Relaxed structures from a DFT study of randomly placed Ti atoms on Al sites in Al2Ti (Cmmm); 6.2 per 100 lattice sites, or 9% of the Al sites

They can include metastable forms, forms that only their symmetry keeps from distorting, and reference structures, such as a clean host or a free molecule. Many lattices were held, and may come from another functional. Learned potentials proposed many of the starting structures, and made any amorphous part.

A periodic cell (116 Al and 76 Ti atoms), relaxed in PBEsol with the lattice free:
192
Lattice="-1.9677 -6.0633 11.8704 -13.7717 6.0665 0.002 -3.9356 -12.1374 -7.9191" pbc="T T T"
Al -3.939 -12.146 -5.953
Al -11.812 -8.167 -5.962
Al -13.763 -6.064 -5.961
Al -9.847 -10.075 -5.938
Al -5.895 -10.028 -5.945
Al -7.881 -8.15 -5.94
Al -9.851 -6.082 -5.943
Al -15.732 -3.994 -5.941
Ti -11.854 -10.193 -3.959
Ti -7.844 -10.198 -3.958
Ti -3.912 -10.221 -3.984
Ti -17.674 -7.96 -3.961
Ti -13.776 -7.961 -3.967
Ti -9.863 -7.985 -3.964
Al -15.73 -6.069 -3.963
Al -11.811 -6.08 -3.965
Ti -13.772 -4.185 -3.96
Ti -9.858 -4.187 -3.973
Ti -15.718 -1.919 -3.97
Ti -11.824 -1.935 -3.963
Al -5.884 -12.114 -3.944
Ti -5.893 -7.983 -3.924
Al -7.889 -6.083 -3.945
Al -3.918 -6.084 -3.937
Al -5.897 -14.203 -1.98
Al -7.873 -12.122 -2.008
Al -3.93 -12.121 -1.983
Al -9.835 -10.075 -1.999
Al -13.78 -10.036 -1.979
Ti -5.877 -10.043 -1.975
Al -11.817 -8.15 -1.974
Al -7.876 -8.173 -1.971
Al -3.909 -8.161 -1.988
Al -15.737 -8.148 -1.975
Al -13.772 -6.063 -1.966
Al -9.834 -6.082 -1.977
Al -5.903 -6.077 -1.964
Al -15.742 -3.983 -1.995
Al -11.814 -3.998 -1.987
Al -7.878 -3.976 -1.979
Al -3.919 -3.969 -1.971
Al -13.771 -2.114 -1.981
Al -9.857 -2.106 -1.99
Ti -5.908 -2.086 -1.982
Al -15.726 -0.013 -1.965
Al -11.834 -0.003 -1.974
Ti -13.775 2.07 -1.956
Ti -7.899 1.936 -0.054
Ti -7.859 -14.055 0.043
Al -13.77 -12.152 -0.01
Al -9.829 -12.116 -0.013
Al -5.901 -12.11 -0.021
Ti -15.746 -10.175 0.03
Ti -11.794 -10.211 0.004
Ti -7.86 -10.208 0.027
Ti -3.939 -10.217 0.005
Ti -17.701 -7.983 -0.004
Ti -13.767 -7.975 -0.009
Ti -9.857 -8.011 0.004
Ti -5.882 -8.006 -0.023
Al -15.745 -6.089 0.024
Al -11.791 -6.065 0.038
Al -7.892 -6.08 0.013
Al -3.911 -6.052 0.012
Ti -1.951 -4.155 -0.009
Ti -13.79 -4.145 0.013
Ti -9.842 -4.15 -0.005
Ti -5.902 -4.11 -0.028
Ti -15.736 -1.945 -0.004
Ti -11.791 -1.936 -0.007
Ti -7.911 -1.901 -0.022
Ti -3.922 -1.945 0.027
Al -13.765 -0.017 0.015
Al -9.853 0.007 -0.018
Al -5.909 -0.01 -0.029
Al -1.97 0.019 -0.022
Ti -11.8 1.922 0.005
Ti -13.754 4.168 -0.039
Ti -9.836 4.158 -0.019
Ti -7.874 -16.11 1.981
Al -9.846 -14.219 1.981
Al -5.891 -14.235 1.985
Al -15.719 -12.156 1.957
Al -11.824 -12.135 1.968
Al -7.86 -12.116 1.976
Al -17.711 -10.032 1.982
Al -13.751 -10.02 1.978
Al -9.838 -10.032 1.987
Al -5.904 -10.035 1.98
Ti -15.739 -8.15 1.978
Al -3.913 -8.16 2
Al -11.774 -8.148 1.993
Al -7.903 -8.13 1.997
Al -17.705 -6.079 1.977
Al -13.788 -6.088 1.986
Ti -9.831 -6.067 2
Al -5.876 -6.059 1.982
Al -15.75 -3.983 1.982
Al -11.789 -4.002 1.988
Al -7.909 -3.985 1.985
Ti -3.896 -3.975 1.962
Ti -13.771 -2.088 1.976
Al -9.86 -2.102 1.982
Al -5.921 -2.072 1.975
Al -1.937 -2.067 1.97
Al -15.728 -0.005 1.99
Al -11.822 -0.008 1.984
Al -7.866 0.022 1.982
Al -3.947 0.023 1.99
Al -13.765 2.112 1.969
Al -9.853 2.086 1.974
Al -11.792 3.992 1.97
Ti -7.866 -14.047 3.924
Al -13.766 -12.159 3.909
Al -17.699 -12.128 3.913
Al -9.844 -12.138 3.948
Ti -15.727 -10.209 3.913
Al -15.752 -6.093 3.927
Al -3.938 -6.031 3.937
Ti -3.896 -1.937 3.896
Al -13.767 -0.015 3.935
Ti -5.911 0.011 3.937
Ti -9.83 -16.268 3.954
Ti -5.898 -16.299 3.964
Ti -11.809 -14.051 3.953
Al -5.896 -12.138 3.955
Ti -7.868 -10.252 3.954
Ti -11.796 -10.243 3.966
Ti -3.949 -10.247 3.976
Ti -17.707 -7.977 3.969
Ti -13.773 -7.988 3.982
Ti -9.846 -8.012 3.969
Ti -5.885 -8.03 3.975
Al -11.801 -6.059 3.951
Al -7.859 -6.067 3.955
Ti -13.814 -4.141 3.957
Ti -9.842 -4.115 4.006
Ti -5.872 -4.074 3.954
Ti -1.93 -4.125 3.966
Ti -15.735 -1.937 3.979
Ti -11.806 -1.901 3.981
Ti -7.926 -1.881 3.979
Al -9.865 0.008 3.993
Ti -11.813 1.939 3.954
Al -5.894 -14.217 5.931
Al -7.869 -12.149 5.946
Al -13.777 -10.058 5.933
Al -5.898 -10.053 5.944
Al -9.833 -10.05 5.938
Al -15.738 -8.175 5.929
Al -11.82 -8.164 5.937
Al -7.84 -8.156 5.946
Al -3.962 -8.13 5.936
Al -17.693 -6.078 5.94
Al -13.789 -6.07 5.93
Al -9.821 -6.079 5.944
Ti -5.904 -6.069 5.899
Al -1.978 -6.069 5.933
Al -11.83 -3.996 5.937
Al -7.826 -3.99 5.937
Al -3.948 -3.985 5.925
Al -13.776 -2.091 5.929
Al -5.891 -2.024 5.924
Al -11.8 0.021 5.943
Al -7.878 0.014 5.92
Al -13.765 2.087 5.928
Al -15.764 -3.979 5.953
Ti -9.853 -2.093 6.005
Ti -3.927 -10.252 7.903
Ti -7.873 -10.232 7.942
Ti -9.86 -7.991 7.914
Ti -5.91 -8.009 7.897
Al -15.742 -6.069 7.941
Al -11.837 -6.081 7.921
Al -7.836 -6.093 7.912
Al -3.956 -6.037 7.916
Ti -13.808 -4.175 7.901
Ti -9.864 -4.153 7.917
Ti -5.862 -4.108 7.887
Ti -1.958 -4.138 7.901
Ti -15.727 -1.932 7.936
Ti -11.849 -1.913 7.898
Ti -7.841 -1.897 7.904
Al -13.778 0.021 7.935
Ti -9.834 -2.089 9.823
Al -3.928 -8.155 9.873
Al -9.826 -6.083 9.869
Al -5.902 -6.066 9.878
Al -1.982 -6.027 9.877
Al -11.825 -3.977 9.884
Al -7.864 -3.968 9.884
Al -13.776 -2.09 9.883

A periodic cell (116 Al and 76 Ti atoms), relaxed in PBEsol with the lattice free:
192
Lattice="-9.7998 6.0361 -7.9646 -5.889 6.0359 11.9578 7.8503 12.0787 -3.9901" pbc="T T T"
Al -3.905 16.019 -9.956
Al -1.946 18.109 -9.967
Ti -7.814 10.155 -7.969
Al -5.86 12.07 -7.987
Al -1.96 12.068 -7.963
Ti -3.915 13.966 -7.96
Ti -1.956 16.201 -7.974
Al -3.907 18.113 -7.981
Ti -0.017 13.973 -7.926
Al -7.853 8.102 -5.971
Al -5.881 10.008 -5.99
Al -1.949 10.006 -5.956
Al -7.841 12.085 -6.007
Al -3.917 12.08 -5.968
Al 0.008 12.084 -5.966
Al -5.865 14.161 -5.997
Al -1.954 14.177 -5.968
Al 1.947 14.161 -5.961
Al -3.913 16.039 -5.995
Al 0.035 16.067 -5.973
Al -5.867 18.121 -5.994
Al -1.957 18.128 -5.99
Al -3.922 20.223 -6.01
Al -5.883 6.024 -5.949
Al -3.919 8.12 -5.94
Ti -7.86 10.188 -4.05
Ti -5.893 4.093 -3.975
Al -7.841 6.038 -3.955
Ti -9.813 7.948 -3.989
Ti -5.909 8.004 -3.997
Ti -1.944 7.997 -3.982
Ti 1.984 7.98 -3.982
Ti -3.916 10.183 -3.962
Ti 0.007 10.214 -3.984
Ti 3.935 10.183 -3.988
Al -9.781 12.076 -4.012
Al -5.887 12.085 -3.971
Al -1.962 12.096 -3.962
Al 1.964 12.079 -3.978
Al 5.891 12.058 -3.994
Ti 3.915 13.947 -3.978
Ti -7.823 13.989 -4.032
Ti -3.913 13.995 -3.998
Ti -0.001 13.974 -3.98
Ti -5.869 16.203 -4.033
Ti -1.96 16.235 -4.014
Ti 1.958 16.197 -3.984
Al -3.92 18.122 -3.991
Ti -5.868 20.017 -4.032
Al -3.94 6.079 -3.943
Al -1.983 2.065 -1.973
Al -3.973 3.968 -1.969
Ti -0.009 3.961 -2.025
Al 1.946 6.019 -2.008
Ti -5.838 6.085 -1.992
Al -1.951 6.057 -1.993
Al -7.824 8.126 -2.011
Ti -3.951 8.083 -1.993
Al 0.012 8.13 -2.005
Al 3.942 8.103 -1.995
Al -9.796 10.036 -2.009
Al -5.891 10.045 -1.985
Al -1.958 10.008 -1.974
Al 1.975 10.012 -1.989
Al -7.834 12.08 -1.972
Al -3.954 12.106 -1.96
Al -0.007 12.087 -1.987
Al 3.934 12.069 -1.995
Al -9.788 14.112 -2.007
Al -5.882 14.132 -2.008
Al -1.964 14.163 -2.012
Al 1.965 14.16 -2.001
Al -7.833 16.068 -2.014
Al -3.924 16.077 -2.009
Al -0.007 16.057 -2.014
Al -5.873 18.105 -1.965
Al -1.987 18.119 -1.984
Al -7.824 20.132 -1.987
Al -3.924 20.154 -1.987
Al -5.87 22.062 -1.998
Ti 0.002 1.886 -0.039
Ti -1.973 4.101 -0.001
Al 0.015 6.011 -0.045
Al -7.848 6.061 -0.026
Al -3.942 6.077 -0.036
Ti 1.993 7.932 -0.025
Ti -9.827 7.964 -0.019
Ti -5.919 8.017 0.021
Ti -1.929 7.993 0.036
Ti -11.778 10.144 0.005
Ti -7.868 10.142 0.031
Ti -3.923 10.169 -0.021
Ti 0.036 10.199 -0.009
Ti 3.932 10.182 -0.012
Ti -9.768 12.084 -0.009
Ti -5.926 12.125 0.02
Al -1.955 12.079 0.024
Al 1.978 12.093 -0.003
Ti -11.742 13.951 0.021
Ti -3.892 14.031 0.003
Ti 0.008 13.97 -0.018
Ti 3.929 13.974 -0.016
Ti -7.85 14.068 0.017
Ti -5.876 16.119 0.008
Ti -9.831 16.155 -0.001
Ti -1.94 16.176 -0.011
Ti 1.966 16.201 -0.032
Ti -7.815 18.073 -0.003
Ti -3.926 18.096 0.048
Al -0.001 18.123 -0.009
Ti -5.89 20.061 0.01
Ti -7.832 22.229 0.006
Al -0.003 3.945 1.946
Al -1.959 2.062 1.983
Al -3.914 3.964 1.972
Al -1.966 6.021 1.955
Al -5.876 6.054 1.981
Al -7.876 8.104 1.997
Al -3.912 8.125 1.964
Al 0.036 8.119 1.954
Al -9.829 10.041 2.006
Ti -1.922 9.997 1.993
Al 1.975 9.994 1.965
Al -5.892 10.071 2.013
Al -11.743 12.06 1.992
Al -7.845 12.098 2.006
Al -3.929 12.081 1.984
Al -0.003 12.079 1.989
Al -9.798 14.112 2.026
Al -5.88 14.128 2.035
Al -1.94 14.178 2.014
Al 1.962 14.182 1.968
Al -11.742 16.021 2.021
Al -7.854 16.07 2.014
Al -3.892 16.095 2.008
Al 0.018 16.05 1.992
Al -9.773 18.098 1.975
Al -5.899 18.1 1.979
Ti -1.909 18.109 1.971
Al -7.849 20.136 1.997
Al -3.904 20.111 2.006
Al -5.886 22.044 2.021
Ti -1.953 4.144 3.931
Ti -1.932 7.935 3.898
Al -3.936 6.043 4.01
Ti -9.817 7.975 3.983
Ti -5.875 7.99 3.972
Ti -3.905 10.14 3.995
Ti 0.026 10.146 3.959
Ti -11.775 10.156 4.023
Ti -7.876 10.172 4.032
Al -13.717 12.047 3.988
Al -9.81 12.072 4.022
Al -1.967 12.052 3.977
Al 1.983 12.076 3.975
Ti -11.758 13.949 4.023
Ti -7.864 14.014 4.046
Ti -3.922 14.025 4.022
Ti 0.021 13.964 3.975
Ti -9.806 16.198 4.019
Ti -5.898 16.199 4.039
Ti -1.961 16.181 4.02
Ti 1.971 16.171 3.986
Al -3.925 18.096 3.956
Al -0.004 18.102 3.993
Ti -2 20.01 4.024
Al -5.881 12.067 4.052
Al -3.958 3.997 5.946
Al -1.98 9.986 5.945
Al -1.926 6.033 5.968
Ti -5.978 6.066 5.973
Al -7.875 8.096 5.996
Al -3.931 8.072 5.964
Al -9.818 9.963 6.021
Ti -5.87 9.963 6.045
Ti -3.926 12.045 5.992
Al -7.831 12.064 6.025
Al 0.024 12.062 5.984
Al -5.85 14.136 6.02
Al -1.984 14.123 5.978
Al -3.925 16.029 5.998
Al 0.005 16.009 5.976
Al -1.964 18.104 5.986
Al -3.934 6.023 7.939
Ti -5.879 7.968 8.048
Ti -7.901 10.133 7.991
Ti -3.869 10.119 7.98
Al -5.865 12.022 7.968
Al -1.955 12.073 7.964
Ti -0.013 13.986 7.966
Al -5.886 6.004 9.962
Al -3.905 8.092 9.993

A periodic cell (116 Al and 76 Ti atoms), relaxed in PBEsol with the lattice free:
192
Lattice="-1.9646 6.0596 -11.899 -0.0055 -12.1212 -7.9328 -15.7289 -0.0063 -0.0012" pbc="T T T"
Al -11.829 -6.054 -19.812
Al -7.867 -3.971 -17.85
Al -13.777 -6.058 -17.841
Al -9.847 -6.063 -17.848
Al -5.874 -6.048 -17.849
Al -1.972 -6.041 -17.846
Al -15.733 -3.956 -17.826
Al -11.8 -3.963 -17.829
Al -3.928 -3.96 -17.846
Ti -13.819 -8.011 -15.904
Ti -9.779 -8.019 -15.879
Ti -5.889 -7.958 -15.883
Ti -1.952 -7.976 -15.898
Al -7.856 -6.059 -15.865
Ti -13.777 -4.115 -15.882
Ti -9.809 -4.138 -15.867
Ti -5.893 -4.15 -15.883
Ti -1.981 -4.123 -15.892
Ti -15.746 -1.897 -15.85
Ti -11.781 -1.909 -15.855
Ti -7.856 -1.913 -15.87
Ti -3.955 -1.88 -15.873
Al -5.914 -0.001 -15.856
Al -11.807 -6.061 -15.843
Al -3.923 -6.072 -15.835
Al -15.738 -6.028 -15.833
Al -13.748 0.005 -15.836
Al -9.828 0.022 -15.822
Al -1.981 0.012 -15.849
Al -15.752 -8.152 -13.913
Al -7.846 -8.153 -13.907
Al -11.814 -8.139 -13.901
Ti -3.922 -8.139 -13.903
Al -13.763 -6.064 -13.872
Al -9.863 -6.07 -13.879
Al -5.865 -6.072 -13.892
Al -1.975 -6.053 -13.893
Ti -15.714 -3.961 -13.89
Al -7.846 -3.99 -13.9
Al -3.932 -3.963 -13.889
Al -13.751 -2.096 -13.894
Al -9.828 -2.125 -13.89
Al -5.89 -2.096 -13.89
Al -1.993 -2.097 -13.889
Al -15.742 -0.005 -13.885
Al -11.782 0.008 -13.866
Al -7.876 -0.008 -13.874
Al -3.933 -0.01 -13.883
Al -13.772 2.103 -13.88
Al -5.89 2.112 -13.879
Al -1.993 2.094 -13.885
Ti -11.845 -4.062 -13.804
Ti -9.807 2.093 -13.813
Ti -9.769 -8.053 -11.921
Ti -13.842 -8.039 -11.906
Ti -5.91 -7.973 -11.9
Ti -1.952 -7.976 -11.888
Al -15.751 -6.056 -11.939
Ti -11.795 -6.126 -11.915
Al -7.849 -6.09 -11.911
Al -3.93 -6.089 -11.934
Ti -9.746 -4.157 -11.912
Ti -5.903 -4.159 -11.897
Ti -13.839 -4.146 -11.895
Ti -1.977 -4.136 -11.89
Ti -11.789 -1.972 -11.903
Ti -15.785 -1.913 -11.921
Ti -7.808 -1.93 -11.901
Ti -3.95 -1.903 -11.893
Al -13.774 -0.032 -11.913
Al -9.811 0.005 -11.898
Al -5.893 -0.021 -11.903
Al -1.992 -0.006 -11.921
Ti -15.749 1.885 -11.917
Ti -11.842 1.931 -11.901
Ti -7.815 1.899 -11.877
Ti -3.954 1.895 -11.915
Ti -9.814 4.143 -11.901
Ti -5.86 4.142 -11.864
Ti -13.814 4.155 -11.87
Ti -1.956 4.138 -11.841
Ti -11.788 -4.055 -10.022
Ti -9.862 2.114 -9.987
Al -9.851 -10.07 -9.907
Al -5.855 -10.057 -9.895
Al -1.992 -10.056 -9.901
Al -13.774 -10.038 -9.891
Al -7.856 -8.157 -9.901
Al -3.931 -8.167 -9.916
Al -15.748 -8.144 -9.902
Al -11.802 -8.131 -9.918
Al -13.744 -6.074 -9.945
Al -9.86 -6.08 -9.943
Al -5.879 -6.066 -9.922
Al -1.979 -6.055 -9.926
Al -15.747 -3.972 -9.909
Al -7.857 -3.992 -9.904
Al -3.934 -3.974 -9.914
Al -13.77 -2.114 -9.911
Al -9.819 -2.121 -9.915
Al -5.89 -2.102 -9.905
Al -1.984 -2.091 -9.899
Al -15.734 -0.025 -9.933
Al -11.78 -0.022 -9.941
Al -7.888 -0.021 -9.921
Al -3.931 -0.002 -9.909
Al -13.773 2.081 -9.926
Al -5.891 2.071 -9.911
Al -1.97 2.058 -9.909
Al -15.745 3.95 -9.922
Ti -11.783 3.98 -9.882
Al -7.854 3.972 -9.916
Al -3.912 3.967 -9.908
Al -11.792 -6.042 -7.979
Ti -11.805 -1.957 -7.969
Al -13.77 -0.031 -7.963
Al -9.829 -0.003 -7.981
Ti -11.837 1.902 -7.959
Ti -7.85 1.893 -7.97
Al -5.878 -12.104 -7.943
Ti -15.72 -10.176 -7.891
Ti -11.824 -10.172 -7.907
Ti -7.868 -10.189 -7.917
Ti -3.925 -10.181 -7.91
Ti -13.788 -7.974 -7.902
Ti -9.817 -7.987 -7.911
Ti -5.901 -7.95 -7.927
Ti -1.963 -7.936 -7.933
Al -15.73 -6.059 -7.943
Al -7.871 -6.067 -7.941
Al -3.939 -6.057 -7.937
Ti -13.769 -4.153 -7.941
Ti -5.906 -4.167 -7.937
Ti -1.975 -4.164 -7.936
Ti -9.819 -4.145 -7.913
Ti -15.743 -1.907 -7.934
Ti -7.844 -1.918 -7.945
Ti -3.933 -1.902 -7.923
Al -5.903 -0.013 -7.919
Al -1.965 -0.012 -7.927
Ti -15.731 1.861 -7.945
Ti -3.931 1.9 -7.907
Al -11.794 -8.118 -5.952
Al -3.935 -8.137 -5.954
Al -15.735 -3.987 -5.969
Al -11.79 -3.968 -5.959
Al -3.946 -3.983 -5.961
Al -13.771 -2.094 -5.957
Al -9.827 2.042 -5.964
Al -13.773 2.053 -5.977
Al -5.893 2.082 -5.968
Al -1.955 2.087 -5.958
Al -15.747 -8.126 -5.945
Al -7.862 -8.137 -5.941
Al -9.829 -6.054 -5.936
Al -5.915 -6.057 -5.945
Al -13.753 -6.05 -5.943
Al -1.976 -6.045 -5.949
Al -7.867 -3.963 -5.942
Al -5.905 -2.085 -5.95
Al -1.959 -2.096 -5.943
Al -9.831 -2.04 -5.942
Al -15.739 -0.005 -5.946
Al -11.785 -0.009 -5.949
Al -7.881 -0.01 -5.926
Al -3.918 -0.008 -5.942
Ti -5.904 -4.167 -3.956
Ti -15.712 -1.932 -4.014
Ti -11.85 -1.918 -3.961
Ti -3.926 -1.928 -3.993
Ti -9.841 0.027 -3.966
Ti -15.7 1.92 -3.987
Ti -7.834 1.927 -3.956
Ti -3.919 1.949 -4.004
Ti -11.846 1.958 -3.978
Ti -13.757 -4.151 -3.948
Ti -1.993 -4.165 -3.95
Ti -9.821 -4.115 -3.943
Ti -7.848 -1.948 -3.923
Al -13.771 -0.013 -3.936
Al -5.877 0.005 -3.946
Al -1.962 -0.007 -3.934
Ti -13.834 -2.095 -1.961
Al -9.843 -2.052 -1.991
Al -5.848 -2.067 -1.974
Ti -1.952 -2.038 -1.984
Al -15.738 -0.006 -1.973
Al -11.797 -0.008 -1.995
Al -7.899 0.021 -1.981
Ti -3.888 -0.036 -1.975
Al -13.77 0.004 -0.027
Al -1.956 0.007 -0.038
